Relaxed crystal structures

CsGaBr4 (Pnma), relaxed in r2SCAN:
{"group": "Pnma", "cell": {"a": 12.329, "b": 7.531, "c": 10.078}, "sites": [["Cs", "4c", 0.1807, 0.25, 0.166], ["Ga", "4c", 0.0704, 0.25, 0.6955], ["Br", "4c", 0.9018, 0.25, 0.5921], ["Br", "4c", 0.2157, 0.25, 0.5472], ["Br", "8d", 0.0861, 1, 0.8334]]}

CsGaBr4 (Pna21), relaxed in r2SCAN:
{"group": "Pna2_1", "cell": {"a": 12.351, "b": 10.068, "c": 7.545}, "sites": [["Cs", "4a", 0.1793, 0.1644, 0], ["Ga", "4a", 0.0664, 0.6971, 0.0429], ["Br", "4a", 0.0826, 0.8052, 0.7692], ["Br", "4a", 0.0929, 0.8574, 0.2667], ["Br", "4a", 0.1063, 0.391, 0.5802], ["Br", "4a", 0.203, 0.5379, 0.0689]]}

Cs3GaO3 (P21/c), relaxed in r2SCAN:
{"group": "P2_1/a", "cell": {"a": 7.777, "b": 12.107, "c": 7.323, "beta": 105.85}, "sites": [["Cs", "4e", 0.1107, 0.2523, 0.9691], ["Cs", "4e", 0.0016, 0.2097, 0.4444], ["Cs", "4e", 0.6324, 0.9919, 0.3331], ["Ga", "4e", 0.1436, 0.9899, 0.1608], ["O", "4e", 0.2906, 0.1068, 0.2622], ["O", "4e", 0.2136, 0.8635, 0.3007], ["O", "4e", 0.1055, 0.9687, 0.8912]]}

Cs3GaOS2 (P21/c), relaxed in r2SCAN:
{"group": "P2_1/a", "cell": {"a": 8.672, "b": 12.685, "c": 8.227, "beta": 101.37}, "sites": [["Cs", "4e", 0.1187, 0.2885, 0.9379], ["Cs", "4e", 0.0658, 0.2199, 0.3745], ["Cs", "4e", 0.7259, 0.9746, 0.2891], ["Ga", "4e", 0.121, 0.9891, 0.1296], ["S", "4e", 0.3433, 0.0864, 0.1566], ["S", "4e", 0.1292, 0.8717, 0.3402], ["O", "4e", 0.0631, 0.9253, 0.9161]]}

Cs2KGaOS2 (P21/c), relaxed in r2SCAN:
{"group": "P2_1/a", "cell": {"a": 8.598, "b": 12.459, "c": 7.691, "beta": 100.75}, "sites": [["Cs", "4e", 0.1217, 0.2935, 0.9527], ["K", "4e", 0.0408, 0.2152, 0.3604], ["Cs", "4e", 0.7139, 0.9617, 0.3215], ["Ga", "4e", 0.1176, 0.9858, 0.1407], ["S", "4e", 0.3362, 0.091, 0.1944], ["S", "4e", 0.1317, 0.8547, 0.3493], ["O", "4e", 0.0692, 0.9296, 0.9054]]}

Cs2NaGaOS2 (P21/c), relaxed in r2SCAN:
{"group": "P2_1/a", "cell": {"a": 8.862, "b": 12.043, "c": 7.473, "beta": 96.5}, "sites": [["Cs", "4e", 0.1136, 0.3035, 0.9474], ["Na", "4e", 0.941, 0.2018, 0.3133], ["Cs", "4e", 0.7165, 0.9467, 0.3466], ["Ga", "4e", 0.1075, 0.9888, 0.143], ["S", "4e", 0.3192, 0.0961, 0.1861], ["S", "4e", 0.1103, 0.8534, 0.3528], ["O", "4e", 0.074, 0.9278, 0.905]]}

Cs2RbGaOS2 (P21/c), relaxed in r2SCAN:
{"group": "P2_1/a", "cell": {"a": 8.644, "b": 12.581, "c": 7.871, "beta": 101.12}, "sites": [["Cs", "4e", 0.1216, 0.2914, 0.9472], ["Rb", "4e", 0.056, 0.2202, 0.3693], ["Cs", "4e", 0.7196, 0.9668, 0.3086], ["Ga", "4e", 0.1191, 0.9867, 0.1364], ["S", "4e", 0.3399, 0.0876, 0.1795], ["S", "4e", 0.1311, 0.8601, 0.3454], ["O", "4e", 0.0662, 0.9284, 0.9083]]}

CsRb2GaOS2 (P21/c), relaxed in r2SCAN:
{"group": "P2_1/a", "cell": {"a": 8.462, "b": 12.258, "c": 7.864, "beta": 99.92}, "sites": [["Rb", "4e", 0.1216, 0.2879, 0.9492], ["Rb", "4e", 0.0583, 0.2199, 0.3692], ["Cs", "4e", 0.7145, 0.9636, 0.31], ["Ga", "4e", 0.1215, 0.9852, 0.1321], ["S", "4e", 0.3429, 0.0913, 0.1669], ["S", "4e", 0.1354, 0.8531, 0.3364], ["O", "4e", 0.0671, 0.9272, 0.9048]]}

Cs2RbGaOS2 (P21/c), relaxed in r2SCAN:
{"group": "P2_1/a", "cell": {"a": 8.507, "b": 12.287, "c": 8.245, "beta": 99.94}, "sites": [["Rb", "4e", 0.1194, 0.2855, 0.9449], ["Cs", "4e", 0.0658, 0.2202, 0.3742], ["Cs", "4e", 0.7197, 0.968, 0.2912], ["Ga", "4e", 0.1226, 0.9867, 0.1251], ["S", "4e", 0.3456, 0.089, 0.1471], ["S", "4e", 0.1324, 0.8616, 0.3288], ["O", "4e", 0.0641, 0.9245, 0.9117]]}

Cs2RbGaOS2 (P21/c), relaxed in r2SCAN:
{"group": "P2_1/n", "cell": {"a": 6.748, "b": 14.892, "c": 8.439, "beta": 84.96}, "sites": [["Cs", "4e", 1.088, 0.1483, 0.6673], ["Cs", "4e", 0.549, 0.129, 0.9339], ["Rb", "4e", 0.6869, 1.1009, 0.3758], ["Ga", "4e", 0.0676, 0.0637, 0.0977], ["S", "4e", 0.0152, 0.213, 0.0756], ["S", "4e", 0.2388, 0.0321, 0.3096], ["O", "4e", 0.1705, 1.0059, 0.9059]]}

Cs2RbGaOS2 (P21/c), relaxed in r2SCAN:
{"group": "P2_1/n", "cell": {"a": 6.881, "b": 14.926, "c": 8.508, "beta": 83.26}, "sites": [["Rb", "4e", 0.0972, 0.1381, 0.6748], ["Cs", "4e", 0.5431, 0.1286, 0.9363], ["Cs", "4e", 0.6769, 0.1019, 0.3869], ["Ga", "4e", 0.0559, 0.065, 0.0954], ["S", "4e", -0.0151, 0.2114, 0.0673], ["S", "4e", 0.2189, 0.0355, 0.3044], ["O", "4e", 0.1704, 0.0099, 0.9055]]}

Cs2RbGaOS2 (P21/c), relaxed in r2SCAN:
{"group": "P2_1/n", "cell": {"a": 6.565, "b": 15.381, "c": 8.752, "beta": 84.76}, "sites": [["Cs", "4e", 0.1195, 0.1427, 0.6737], ["Rb", "4e", 0.5555, 0.116, 0.9553], ["Cs", "4e", 0.693, 0.1074, 0.3872], ["Ga", "4e", 0.0663, 0.0605, 0.0953], ["S", "4e", 1.0165, 0.2045, 0.068], ["S", "4e", 0.2357, 0.0252, 0.2994], ["O", "4e", 0.1797, 0.0056, 0.9119]]}
